Relaxed structures from a DFT study of P on Sn's site in free-standing monolayer 1T-SnS2

They can include metastable forms and reference structures, such as a clean host or a free molecule. Learned potentials proposed many of the starting structures, and made any amorphous part.

A slab (PS72Sn35, charge -1), relaxed in HSE06:
108
Lattice="21.9573 0 0 -10.9787 19.0156 0 0 0 19" pbc="T T F"
S 9.122 1.048 7.923
S 12.835 1.048 7.923
S 7.281 4.204 7.936
S 10.979 4.217 7.904
S 14.676 4.205 7.937
S 5.466 7.375 7.927
S 9.14 7.399 7.903
S 12.817 7.399 7.903
S 16.491 7.376 7.928
S -3.656 10.564 7.911
S 0 10.559 7.916
S 3.655 10.564 7.91
S 7.323 10.591 7.921
S 10.979 10.607 7.93
S 14.634 10.591 7.922
S -1.833 13.734 7.911
S 1.832 13.734 7.91
S -5.492 13.751 7.946
S 5.491 13.751 7.944
S -3.676 16.897 7.946
S 0 16.9 7.906
S 3.676 16.897 7.946
S 5.385 1.024 8.034
S 16.572 1.025 8.034
S 3.578 4.154 8.038
S 18.379 4.154 8.039
S -1.815 7.383 7.957
S 1.815 7.383 7.956
S 9.172 13.841 8.028
S 12.786 13.841 8.028
S -7.325 16.908 8.048
S 7.325 16.908 8.047
S 1.655 0.958 8.127
S 20.303 0.958 8.127
S 0 4.221 8.057
S 10.979 17.107 8.123
P 0 0 9.279
Sn 10.979 6.339 9.34
Sn 5.453 3.149 9.438
Sn 16.504 3.149 9.438
Sn 9.137 3.166 9.36
Sn 12.82 3.166 9.36
Sn -3.642 6.327 9.414
Sn 3.641 6.327 9.412
Sn 7.31 6.331 9.361
Sn 14.647 6.331 9.362
Sn -5.486 9.51 9.362
Sn -1.831 9.505 9.374
Sn 1.831 9.505 9.373
Sn 5.486 9.51 9.36
Sn 9.151 9.52 9.356
Sn 12.806 9.52 9.357
Sn -7.32 12.698 9.402
Sn -3.663 12.677 9.367
Sn 0 12.677 9.355
Sn 3.663 12.677 9.366
Sn 7.32 12.698 9.4
Sn 10.978 12.72 9.429
Sn -5.49 15.847 9.444
Sn -1.831 15.849 9.365
Sn 1.831 15.849 9.365
Sn 5.49 15.847 9.443
Sn -3.679 19.006 9.405
Sn 0 19.012 9.357
Sn 3.678 19.006 9.405
Sn 0 6.337 9.457
Sn -1.754 3.149 9.602
Sn 1.754 3.149 9.602
Sn -9.127 15.922 9.594
Sn 9.127 15.922 9.593
Sn -7.374 18.96 9.598
Sn 7.374 18.96 9.597
S 7.336 2.119 10.843
S 10.978 2.116 10.8
S 14.621 2.119 10.843
S 5.505 5.293 10.846
S 9.155 5.286 10.799
S 12.801 5.286 10.799
S 16.452 5.293 10.847
S 10.978 8.446 10.796
S -3.672 8.473 10.827
S 0 8.488 10.846
S 3.672 8.473 10.825
S 7.323 8.451 10.8
S 14.634 8.451 10.802
S -5.479 11.602 10.82
S -1.827 11.624 10.811
S 1.827 11.624 10.81
S 5.478 11.602 10.818
S 9.146 11.604 10.837
S 12.81 11.604 10.838
S -3.63 14.773 10.837
S 0 14.787 10.807
S 3.63 14.773 10.836
S -1.806 17.958 10.819
S 1.806 17.958 10.819
S -1.859 5.363 10.926
S 1.859 5.363 10.926
S -7.263 14.724 10.915
S 7.262 14.724 10.914
S 10.978 14.779 10.948
S -5.404 17.942 10.917
S 5.404 17.941 10.916
S 3.669 2.117 10.956
S 18.288 2.117 10.956
S 0 2.312 11.097
S -8.976 17.859 11.092
S 8.975 17.858 11.092

A slab (PS72Sn35, charge -1), relaxed in HSE06:
108
Lattice="21.9573 0 0 -10.9787 19.0156 0 0 0 19" pbc="T T F"
S 9.122 1.05 7.925
S 12.835 1.05 7.926
S 7.283 4.205 7.938
S 10.979 4.218 7.91
S 14.674 4.205 7.94
S -1.817 7.382 7.945
S 1.816 7.382 7.945
S 5.47 7.376 7.925
S 9.142 7.399 7.91
S 12.815 7.399 7.911
S 16.487 7.375 7.926
S -3.66 10.565 7.903
S 0 10.559 7.902
S 3.659 10.565 7.903
S 7.327 10.591 7.926
S 10.979 10.606 7.94
S 14.63 10.591 7.926
S -1.835 13.736 7.902
S 1.834 13.736 7.903
S -5.495 13.752 7.945
S 5.495 13.752 7.946
S -3.678 16.898 7.945
S 0 16.902 7.903
S 3.678 16.899 7.946
S 5.385 1.024 8.035
S 16.572 1.024 8.037
S 3.58 4.152 8.035
S 18.377 4.152 8.037
S 9.173 13.84 8.037
S 12.784 13.839 8.036
S 1.654 0.956 8.129
S 20.302 0.955 8.131
S -0.001 4.217 8.052
S -7.328 16.907 8.052
S 7.326 16.907 8.053
S 10.978 17.105 8.13
P 0 0 9.283
Sn 10.979 6.339 9.349
Sn 0 12.677 9.343
Sn 5.454 3.149 9.437
Sn 16.503 3.149 9.44
Sn 9.138 3.166 9.364
Sn 12.819 3.166 9.366
Sn -3.642 6.327 9.407
Sn 0 6.337 9.445
Sn 3.642 6.327 9.405
Sn 7.31 6.331 9.364
Sn 14.647 6.331 9.366
Sn -5.486 9.51 9.36
Sn -1.832 9.505 9.361
Sn 1.831 9.505 9.36
Sn 5.486 9.51 9.358
Sn 9.151 9.519 9.365
Sn 12.806 9.519 9.366
Sn -7.321 12.698 9.407
Sn -3.663 12.677 9.361
Sn 3.662 12.677 9.36
Sn 7.32 12.698 9.407
Sn 10.978 12.718 9.44
Sn -5.491 15.848 9.445
Sn -1.832 15.849 9.36
Sn 1.831 15.849 9.361
Sn 5.49 15.847 9.446
Sn -3.679 19.006 9.405
Sn 0 19.012 9.359
Sn 3.678 19.006 9.407
Sn -1.754 3.15 9.602
Sn 1.754 3.15 9.6
Sn -9.129 15.922 9.601
Sn 9.127 15.922 9.602
Sn -7.375 18.96 9.6
Sn 7.374 18.96 9.602
S 7.335 2.118 10.845
S 10.978 2.114 10.804
S 14.621 2.118 10.847
S 5.502 5.294 10.845
S 9.154 5.285 10.804
S 12.803 5.285 10.806
S 16.455 5.294 10.847
S 10.978 8.445 10.805
S -3.669 8.474 10.819
S 0 8.488 10.833
S 3.668 8.473 10.817
S 7.32 8.451 10.804
S 14.637 8.451 10.805
S -5.475 11.602 10.819
S -1.826 11.623 10.799
S 1.825 11.623 10.799
S 5.474 11.602 10.818
S 9.145 11.604 10.846
S 12.812 11.604 10.847
S -3.628 14.772 10.833
S -0.001 14.785 10.799
S 3.627 14.772 10.833
S -1.807 17.956 10.817
S 1.806 17.956 10.818
S -1.857 5.366 10.919
S 1.858 5.366 10.918
S -7.261 14.725 10.919
S 7.26 14.724 10.919
S -5.404 17.942 10.918
S 5.403 17.942 10.92
S 3.669 2.119 10.955
S 18.288 2.119 10.957
S 10.978 14.779 10.957
S 0 2.314 11.097
S -8.976 17.86 11.097
S 8.975 17.859 11.098

A slab (PS72Sn35, charge +2, net moment 1 μB), relaxed in rev-vdW-DF2:
108
Lattice="22.0974 0 0 -11.0487 19.1369 0 0 0 19" pbc="T T F"
S 1.755 1.024 7.758
S 20.324 1.023 7.759
S -0.008 4.23 7.91
S 3.713 4.251 7.892
S 18.368 4.252 7.893
S 9.189 1.05 8.006
S 12.895 1.05 8.006
S 7.371 4.248 7.964
S 14.711 4.248 7.964
S 11.041 4.26 7.982
S -1.848 7.428 7.991
S 1.832 7.427 7.991
S 5.525 7.46 7.988
S 9.207 7.48 8.002
S 12.876 7.481 8.003
S 16.557 7.461 7.989
S -3.693 10.635 8.05
S -0.008 10.62 8.042
S 3.678 10.635 8.048
S 5.441 0.997 8.059
S 16.642 0.998 8.059
S 7.377 10.693 8.068
S 11.042 10.723 8.085
S 14.706 10.693 8.07
S -5.543 13.836 8.126
S -1.855 13.811 8.075
S 1.841 13.811 8.074
S 5.529 13.837 8.124
S -3.708 16.984 8.091
S -0.007 16.988 8.05
S 3.694 16.985 8.091
S 9.233 13.997 8.233
S 12.85 13.998 8.234
S -7.389 16.987 8.205
S 7.375 16.987 8.205
S 11.039 17.484 8.359
P -0.008 0.396 8.679
Sn 1.883 3.203 9.289
Sn 20.199 3.204 9.29
Sn 5.543 3.187 9.43
Sn 16.539 3.188 9.43
Sn 3.686 6.378 9.448
Sn 18.396 6.379 9.45
Sn 9.209 3.198 9.47
Sn 12.874 3.199 9.47
Sn -0.008 6.385 9.468
Sn 7.369 6.39 9.461
Sn 11.041 6.394 9.475
Sn 14.713 6.39 9.463
Sn -1.849 9.557 9.518
Sn 1.834 9.557 9.516
Sn 5.518 9.566 9.518
Sn 9.206 9.59 9.53
Sn 12.876 9.591 9.531
Sn 16.564 9.567 9.521
Sn -3.655 19.128 9.524
Sn -0.007 19.132 9.499
Sn 3.641 19.129 9.524
Sn -3.678 12.736 9.575
Sn -0.007 12.74 9.552
Sn 3.663 12.736 9.573
Sn -7.361 12.761 9.62
Sn 7.346 12.76 9.618
Sn 11.041 12.805 9.644
Sn -5.48 15.916 9.647
Sn -1.832 15.931 9.563
Sn 1.818 15.931 9.563
Sn 5.466 15.916 9.645
Sn -7.292 19.05 9.701
Sn 7.278 19.051 9.7
Sn -9.101 15.988 9.883
Sn 9.085 15.987 9.884
S -0.009 1.46 10.517
S 3.577 2.163 10.893
S 18.505 2.164 10.894
S -1.813 5.196 10.895
S 1.798 5.196 10.894
S 5.499 5.289 10.924
S 16.583 5.289 10.925
S 7.34 2.138 10.961
S 11.041 2.134 10.964
S 14.743 2.138 10.961
S 9.193 5.317 10.953
S 12.889 5.317 10.953
S -3.675 8.448 10.983
S 3.66 8.447 10.981
S -0.007 8.454 10.989
S 7.354 8.489 10.985
S 11.041 8.503 10.996
S 14.728 8.489 10.987
S -1.837 11.655 11.036
S 1.823 11.655 11.034
S -0.007 14.867 11.048
S -1.827 18.085 11.021
S 1.813 18.084 11.021
S -5.508 11.652 11.057
S 5.493 11.651 11.055
S 9.195 11.7 11.079
S 12.886 11.7 11.08
S -3.642 14.86 11.085
S 3.627 14.859 11.083
S -5.433 18.078 11.125
S 5.419 18.078 11.125
S -7.27 14.827 11.204
S 7.254 14.826 11.203
S 11.041 14.97 11.193
S -9.029 18.084 11.24
S 9.012 18.084 11.242

A slab (PS72Sn35, charge +1), relaxed in rev-vdW-DF2:
108
Lattice="22.0974 0 0 -11.0487 19.1369 0 0 0 19" pbc="T T F"
S 5.471 1.052 7.999
S 9.193 1.052 8.007
S 12.906 1.052 8.008
S 16.627 1.051 8.002
S -0.001 4.22 8.032
S 3.646 4.211 7.997
S 7.356 4.247 7.982
S 11.049 4.248 7.982
S 14.742 4.246 7.983
S 18.451 4.211 7.998
S -1.832 7.427 8.034
S 1.832 7.427 8.034
S 5.508 7.436 8.004
S 9.203 7.446 7.982
S 12.894 7.445 7.982
S 16.589 7.435 8.003
S -3.678 10.636 8.034
S 0 10.629 8.046
S 3.678 10.636 8.036
S 11.048 10.645 7.985
S 7.364 10.652 8.007
S 14.733 10.651 8.005
S -5.534 13.839 8.038
S -1.845 13.825 8.048
S 1.846 13.825 8.049
S 5.534 13.839 8.041
S 9.225 13.875 8.003
S 12.872 13.875 8.002
S -7.396 17.027 8.037
S -3.702 17.01 8.039
S 0.001 17.005 8.038
S 3.702 17.01 8.042
S 7.394 17.027 8.04
S 1.608 0.929 8.104
S 20.489 0.928 8.106
S 11.048 17.279 8.108
P 0 0 9.502
Sn 3.65 0.001 9.501
Sn 7.35 0.001 9.5
Sn 11.049 0.001 9.501
Sn 14.748 0.001 9.503
Sn 18.447 0.001 9.504
Sn -1.825 3.161 9.5
Sn 1.824 3.162 9.498
Sn 5.52 3.188 9.463
Sn 9.206 3.189 9.469
Sn 12.892 3.189 9.469
Sn 16.577 3.188 9.465
Sn -3.675 6.365 9.496
Sn 0 6.375 9.528
Sn 3.675 6.365 9.496
Sn 7.364 6.379 9.467
Sn 11.049 6.379 9.462
Sn 14.733 6.379 9.467
Sn -5.525 9.569 9.497
Sn -1.842 9.567 9.526
Sn 1.842 9.567 9.527
Sn 5.524 9.569 9.498
Sn 9.207 9.571 9.469
Sn 12.89 9.571 9.469
Sn -7.374 12.773 9.5
Sn -3.685 12.759 9.529
Sn 0 12.758 9.536
Sn 3.685 12.759 9.531
Sn 7.374 12.772 9.503
Sn 11.049 12.763 9.467
Sn -1.843 15.949 9.531
Sn 1.843 15.949 9.533
Sn -9.224 15.976 9.504
Sn -5.529 15.951 9.534
Sn 5.528 15.95 9.538
Sn 9.222 15.976 9.506
S 0 1.858 10.897
S 9.203 5.314 10.95
S 12.894 5.315 10.95
S -9.44 18.21 10.899
S 9.441 18.211 10.9
S 3.655 2.112 10.963
S 7.346 2.129 10.96
S 11.048 2.134 10.963
S 14.751 2.129 10.962
S 18.441 2.113 10.965
S -1.824 5.266 10.997
S 1.824 5.265 10.997
S 5.516 5.3 10.958
S 16.582 5.3 10.959
S -3.685 8.487 10.989
S 0 8.493 11.011
S 3.685 8.486 10.99
S 7.371 8.502 10.962
S 11.049 8.51 10.95
S 14.727 8.503 10.961
S -5.541 11.702 10.992
S -1.846 11.692 11.014
S 1.845 11.692 11.015
S 5.541 11.701 10.994
S 9.218 11.71 10.963
S 12.88 11.711 10.962
S -7.401 14.925 11.002
S -3.694 14.891 11.015
S -0.001 14.889 11.017
S 3.693 14.89 11.018
S 7.402 14.925 11.005
S 11.049 14.917 10.967
S -5.578 18.085 11.001
S -1.857 18.086 10.994
S 1.856 18.086 10.996
S 5.578 18.086 11.004

A slab (PS72Sn35, net moment 1 μB), relaxed in rev-vdW-DF2:
108
Lattice="22.0974 0 0 -11.0487 19.1369 0 0 0 19" pbc="T T F"
S 5.478 1.055 8.01
S 9.196 1.056 8.011
S 12.901 1.056 8.01
S 16.619 1.054 8.008
S 0.001 4.239 8.029
S 3.651 4.218 8.013
S 7.357 4.248 8
S 11.048 4.249 7.998
S 14.74 4.248 7.999
S 18.446 4.218 8.011
S -1.832 7.436 8.03
S 1.832 7.436 8.032
S 5.512 7.437 8.015
S 9.203 7.445 7.999
S 12.894 7.445 7.999
S 16.585 7.437 8.013
S -3.679 10.634 8.028
S 0 10.629 8.037
S 3.679 10.634 8.03
S 7.364 10.645 8.014
S 11.049 10.642 8
S 14.733 10.645 8.012
S -5.525 13.833 8.028
S -1.844 13.823 8.035
S 1.843 13.822 8.035
S 5.525 13.832 8.028
S 9.222 13.867 8.011
S 12.875 13.867 8.01
S -7.38 17.019 8.028
S -3.694 17.006 8.028
S -0.001 17.007 8.026
S 3.693 17.006 8.027
S 7.38 17.019 8.027
S 1.691 0.977 8.068
S 20.407 0.978 8.065
S 11.049 17.187 8.068
Sn 3.628 0.001 9.502
Sn 7.342 0.001 9.499
Sn 11.049 0 9.497
Sn 14.756 0 9.497
Sn 18.471 0.001 9.499
Sn -1.813 3.142 9.502
Sn 1.812 3.142 9.505
Sn 5.511 3.183 9.482
Sn 9.203 3.187 9.482
Sn 12.895 3.187 9.481
Sn 16.586 3.182 9.48
Sn -3.671 6.358 9.501
Sn -0.001 6.366 9.522
Sn 3.67 6.359 9.503
Sn 7.361 6.377 9.484
Sn 11.049 6.379 9.479
Sn 14.737 6.377 9.482
Sn -5.524 9.569 9.5
Sn -1.842 9.564 9.518
Sn 1.841 9.565 9.519
Sn 5.524 9.569 9.501
Sn 9.207 9.574 9.483
Sn 12.891 9.574 9.483
Sn -7.378 12.779 9.5
Sn -3.687 12.76 9.517
Sn 0 12.759 9.521
Sn 3.687 12.761 9.517
Sn 7.377 12.779 9.5
Sn 11.049 12.773 9.481
Sn -9.234 15.995 9.502
Sn -5.536 15.954 9.519
Sn -1.845 15.95 9.515
Sn 1.845 15.95 9.515
Sn 5.535 15.955 9.517
Sn 9.234 15.996 9.503
P -11.047 19.135 9.497
S -0.001 1.958 10.939
S -9.355 18.159 10.937
S 9.353 18.159 10.937
S 3.669 2.118 10.976
S 7.356 2.131 10.971
S 11.049 2.13 10.969
S 14.742 2.131 10.969
S 18.428 2.117 10.975
S -1.828 5.273 10.992
S 1.827 5.274 10.993
S 5.524 5.305 10.973
S 9.205 5.315 10.964
S 12.893 5.314 10.962
S 16.574 5.303 10.971
S -3.685 8.492 10.987
S 0 8.498 11.002
S 3.685 8.493 10.989
S 7.369 8.504 10.972
S 11.049 8.509 10.963
S 14.728 8.503 10.971
S -5.537 11.701 10.986
S -1.845 11.694 11.001
S 1.845 11.694 11.002
S 5.536 11.702 10.987
S 9.216 11.703 10.971
S 12.881 11.703 10.971
S -7.395 14.918 10.991
S -3.69 14.89 10.999
S 0 14.89 11
S 3.69 14.89 11
S 7.394 14.919 10.991
S 11.049 14.902 10.975
S -5.569 18.083 10.99
S -1.852 18.082 10.985
S 1.852 18.082 10.984
S 5.569 18.083 10.989

A slab (PS72Sn35, charge -1), relaxed in r2SCAN+rVV10:
108
Lattice="21.931 0 0 -10.9655 18.9928 0 0 0 19" pbc="T T F"
S 10.964 4.214 7.941
S 9.13 7.39 7.944
S 12.798 7.39 7.942
S -3.652 10.552 7.949
S 0 16.878 7.947
S 5.399 1.031 8.032
S 9.117 1.047 7.956
S 12.813 1.047 7.954
S 16.532 1.03 8.026
S 0 4.214 8.041
S 3.593 4.162 8.032
S 7.282 4.205 7.965
S 14.647 4.205 7.959
S 18.339 4.161 8.026
S -1.814 7.378 7.975
S 1.815 7.378 7.977
S 5.465 7.372 7.961
S 16.465 7.372 7.956
S 0.001 10.547 7.953
S 3.652 10.552 7.951
S 7.313 10.572 7.96
S 10.965 10.584 7.965
S 14.617 10.573 7.958
S -5.483 13.731 7.975
S -1.83 13.718 7.952
S 1.831 13.717 7.952
S 5.483 13.73 7.975
S 9.158 13.799 8.032
S 12.773 13.8 8.032
S -7.315 16.885 8.042
S -3.668 16.875 7.975
S 3.669 16.874 7.973
S 7.315 16.885 8.04
S 1.686 0.974 8.107
S 20.248 0.971 8.105
S 10.965 17.046 8.106
P -0.003 0.002 9.359
Sn 9.128 3.16 9.411
Sn 12.803 3.161 9.408
Sn -3.638 6.315 9.441
Sn 3.638 6.314 9.446
Sn 7.301 6.324 9.414
Sn 10.965 6.331 9.398
Sn 14.629 6.324 9.409
Sn -5.48 9.498 9.413
Sn -1.828 9.491 9.421
Sn 1.829 9.491 9.423
Sn 5.479 9.498 9.417
Sn 9.139 9.507 9.414
Sn 12.792 9.507 9.412
Sn -7.315 12.685 9.445
Sn -3.659 12.663 9.421
Sn 0 12.661 9.413
Sn 3.66 12.663 9.422
Sn 7.315 12.685 9.446
Sn -1.831 15.83 9.42
Sn 1.831 15.83 9.419
Sn -3.678 18.985 9.444
Sn 0 18.989 9.411
Sn 3.677 18.985 9.44
Sn 5.452 3.147 9.464
Sn 16.478 3.147 9.457
Sn 0 6.32 9.474
Sn 10.966 12.698 9.465
Sn -5.491 15.832 9.474
Sn 5.492 15.831 9.472
Sn -1.765 3.131 9.571
Sn 1.765 3.129 9.574
Sn -9.137 15.9 9.576
Sn 9.138 15.899 9.573
Sn -7.372 18.955 9.577
Sn 7.371 18.955 9.571
S 7.322 2.116 10.9
S 10.967 2.112 10.869
S 14.61 2.116 10.895
S 5.494 5.281 10.902
S 9.143 5.277 10.869
S 12.79 5.277 10.866
S 16.437 5.28 10.896
S 7.313 8.439 10.874
S 10.966 8.436 10.87
S 14.619 8.438 10.87
S -3.664 8.451 10.885
S -0.001 8.46 10.9
S 3.663 8.451 10.889
S -5.477 11.593 10.886
S -1.826 11.606 10.879
S 1.826 11.607 10.88
S 5.477 11.595 10.888
S 9.138 11.595 10.902
S 12.793 11.594 10.901
S -3.637 14.761 10.899
S 0.001 14.771 10.878
S 3.638 14.763 10.899
S -1.813 17.939 10.884
S 1.815 17.94 10.883
S 5.435 17.931 10.949
S 3.662 2.114 10.979
S 18.267 2.114 10.972
S -1.846 5.318 10.95
S 1.843 5.317 10.953
S -7.28 14.735 10.953
S 7.281 14.737 10.952
S 10.965 14.765 10.979
S -5.435 17.929 10.952
S -0.003 2.211 11.054
S -9.045 17.884 11.059
S 9.049 17.888 11.053

A slab (PS72Sn35, charge -1), relaxed in rev-vdW-DF2:
108
Lattice="22.0974 0 0 -11.0487 19.1369 0 0 0 19" pbc="T T F"
S 5.459 1.043 8.014
S 16.638 1.044 8.025
S 9.194 1.054 7.972
S 12.908 1.054 7.978
S -0.001 4.248 8.026
S 3.633 4.206 8.014
S 7.346 4.241 7.968
S 11.051 4.246 7.959
S 14.753 4.241 7.977
S 18.463 4.205 8.022
S -1.83 7.438 7.992
S 1.828 7.439 7.988
S 5.509 7.435 7.972
S 9.202 7.447 7.959
S 12.898 7.447 7.963
S 16.588 7.433 7.979
S -3.679 10.634 7.978
S 0 10.63 7.982
S 3.679 10.636 7.977
S 14.732 10.649 7.979
S 7.367 10.651 7.978
S 11.049 10.657 7.977
S -5.522 13.833 7.992
S -1.843 13.822 7.982
S 1.844 13.823 7.984
S 5.522 13.835 7.997
S 9.223 13.887 8.025
S 12.873 13.887 8.023
S -7.371 17.011 8.026
S -3.692 17 7.989
S 0.002 17.005 7.977
S 3.694 17.002 7.997
S 7.369 17.012 8.034
S 1.716 0.991 8.083
S 20.378 0.991 8.086
S 11.047 17.153 8.087
P 0 -0.001 9.449
Sn 9.198 3.185 9.442
Sn 12.9 3.185 9.448
Sn 7.358 6.373 9.442
Sn 11.049 6.379 9.436
Sn 14.74 6.373 9.45
Sn 9.208 9.579 9.448
Sn 12.889 9.579 9.45
Sn 1.788 3.142 9.548
Sn 5.497 3.174 9.472
Sn 16.601 3.174 9.483
Sn -3.666 6.359 9.477
Sn 0 6.362 9.496
Sn 3.666 6.359 9.47
Sn -5.523 9.569 9.457
Sn -1.842 9.562 9.467
Sn 1.842 9.562 9.465
Sn 5.523 9.57 9.454
Sn -7.375 12.783 9.477
Sn -3.689 12.761 9.467
Sn 0 12.758 9.463
Sn 3.689 12.761 9.47
Sn 7.374 12.783 9.48
Sn 11.049 12.79 9.484
Sn -5.539 15.956 9.496
Sn -1.847 15.951 9.465
Sn 1.847 15.951 9.47
Sn 5.539 15.956 9.505
Sn -7.434 19.115 9.547
Sn -3.709 19.132 9.47
Sn 0 19.135 9.455
Sn 3.709 19.132 9.48
Sn -1.788 3.14 9.553
Sn -9.223 16.018 9.553
Sn 9.223 16.018 9.556
Sn 7.435 19.115 9.555
S 7.37 2.136 10.941
S 11.047 2.131 10.928
S 5.534 5.315 10.941
S 9.208 5.316 10.921
S 12.887 5.317 10.925
S -3.689 8.509 10.946
S 3.69 8.507 10.942
S 7.369 8.501 10.928
S 11.048 8.502 10.926
S 14.728 8.503 10.932
S -5.524 11.688 10.946
S -1.843 11.694 10.946
S 1.842 11.693 10.947
S 5.525 11.685 10.948
S -0.001 14.886 10.947
S -1.837 18.079 10.942
S 1.833 18.079 10.948
S 3.688 2.129 10.993
S 14.726 2.136 10.952
S 18.412 2.13 11.002
S 0.002 2.153 11.037
S -1.846 5.326 10.985
S 1.849 5.326 10.98
S 16.563 5.316 10.951
S 0.001 8.513 10.957
S 9.213 11.685 10.952
S 12.886 11.686 10.951
S -7.359 14.875 10.985
S -3.676 14.881 10.957
S 3.675 14.88 10.963
S 7.361 14.874 10.991
S 11.05 14.881 11.003
S -9.184 18.063 11.036
S -5.512 18.076 10.98
S 5.513 18.075 10.991
S 9.187 18.062 11.041
